Relaxed crystal structures

Sc2ZrSi2 (P4/mbm), relaxed in r2SCAN:
{"group": "P4/mbm", "cell": {"a": 7.106, "c": 3.798}, "sites": [["Sc", "4g", 0.1744, 0.6744, 0], ["Si", "4h", 0.3769, 0.8769, 0.5], ["Zr", "2b", 0, 0, 0.5]]}

ScHf2Si2 (P4/mbm), relaxed in r2SCAN:
{"group": "P4/mbm", "cell": {"a": 7.018, "c": 3.695}, "sites": [["Hf", "4g", 0.1709, 0.6709, 0], ["Si", "4h", 0.3759, 0.8759, 0.5], ["Sc", "2b", 0, 0, 0.5]]}

ScZr2Ga2 (P4/mbm), relaxed in PBEsol:
{"group": "P4/mbm", "cell": {"a": 7.188, "c": 3.762}, "sites": [["Zr", "4g", 0.1744, 0.6744, 0], ["Ga", "4h", 0.3756, 0.8756, 0.5], ["Sc", "2b", 0, 0, 0.5]]}
